Relaxed point defects in Ba4Ru6O19 (I23)

Each is one defect in a periodic cell, named by the atoms that it adds and removes. Nearby atoms may have rearranged, and its site needn't be the most stable one. Unless it was free, the lattice is the bulk crystal's, which may come from another functional.

One O vacancy (Ba16O75Ru24, net moment 0.9 μB), relaxed in r2SCAN:
115
Lattice="0 -9.4142 9.4142 9.4142 9.4142 0 -9.4142 0 9.4142" pbc="T T T"
O 4.707 4.707 1.313
Ba 1.757 1.757 1.757
Ba 7.657 7.657 1.757
Ba 6.181 3.234 3.234
Ba 3.234 6.181 3.234
O 0.128 -2.774 3.305
O -0.128 2.774 3.305
O 0 0 3.351
O -1.945 -1.422 4.559
O 1.945 1.422 4.559
Ru 0.009 -1.462 4.702
Ru -3.24 0.006 4.719
Ru 3.24 -0.006 4.719
O 4.707 1.313 4.707
Ru -0.009 1.462 4.702
O 1.313 4.707 4.707
O 4.707 4.707 4.707
O 8.102 4.707 4.707
O 4.707 8.102 4.707
O 1.936 -1.389 4.828
O -1.936 1.389 4.828
O 0 0 6.016
O -0.113 -2.763 6.102
O 0.113 2.763 6.102
Ru 0.006 -4.695 6.174
Ba 3.234 3.234 6.181
Ru -0.006 4.695 6.174
Ba 6.181 6.181 6.181
O 6.109 -0.128 6.64
O -6.109 0.128 6.64
O -3.312 -0.113 6.651
O 3.312 0.113 6.651
O -1.422 -4.855 7.469
O 1.389 -4.586 7.478
O -1.389 4.586 7.478
O 1.422 4.855 7.469
Ba 7.657 1.757 7.657
Ba 1.757 7.657 7.657
O -4.855 -1.945 7.992
O 4.586 -1.936 8.025
Ba 1.464 -1.464 7.951
Ru -4.712 0.009 7.952
Ru 4.712 -0.009 7.952
Ba -1.464 1.464 7.951
O -4.586 1.936 8.025
O 4.855 1.945 7.992
O 4.707 4.707 8.102
O 2.774 -6.109 9.286
O -2.763 -3.312 9.301
O 2.763 3.312 9.301
O -2.774 6.109 9.286
O 0 -6.063 9.414
Ru -1.462 -4.712 9.423
Ru 1.462 -4.712 9.405
O 0 -3.398 9.414
Ru -4.695 -3.24 9.42
Ru 4.695 -3.24 9.408
O -6.063 0 9.414
O -3.398 0 9.414
O 0 0 9.414
O 3.398 0 9.414
O 6.063 0 9.414
Ru -4.695 3.24 9.408
Ru 4.695 3.24 9.42
O 0 3.398 9.414
Ru -1.462 4.712 9.405
Ru 1.462 4.712 9.423
O 0 6.063 9.414
O -2.774 -6.109 9.542
O 2.763 -3.312 9.528
O -2.763 3.312 9.528
O 2.774 6.109 9.542
O -4.707 -4.707 10.73
O -4.586 -1.936 10.803
O 4.855 -1.945 10.836
O -4.855 1.945 10.836
O 4.586 1.936 10.803
Ba -1.464 -1.464 10.878
Ru -4.712 -0.009 10.877
Ru 4.712 0.009 10.877
Ba 1.464 1.464 10.878
O 1.422 -4.855 11.36
O -1.389 -4.586 11.351
O 1.389 4.586 11.351
O -1.422 4.855 11.36
O -6.109 -0.128 12.188
O 3.312 -0.113 12.177
O -3.312 0.113 12.177
O 6.109 0.128 12.188
Ba -3.239 -6.175 12.653
Ru -0.006 -4.695 12.654
Ba -6.175 -3.239 12.653
O 0.113 -2.763 12.726
O -0.113 2.763 12.726
Ru 0.006 4.695 12.654
O 0 0 12.812
O -1.936 -1.389 14
O 1.936 1.389 14
O -4.707 -8.099 14.121
O -8.099 -4.707 14.121
O -4.707 -4.707 14.121
O -1.315 -4.707 14.121
Ru -0.009 -1.462 14.127
O -4.707 -1.315 14.121
Ru -3.24 -0.006 14.109
Ru 3.24 0.006 14.109
Ru 0.009 1.462 14.127
O 1.945 -1.422 14.269
O -1.945 1.422 14.269
O -0.128 -2.774 15.524
O 0 0 15.477
O 0.128 2.774 15.524
Ba -6.175 -6.175 15.589
Ba -3.239 -3.239 15.589
O -4.707 -4.707 17.513
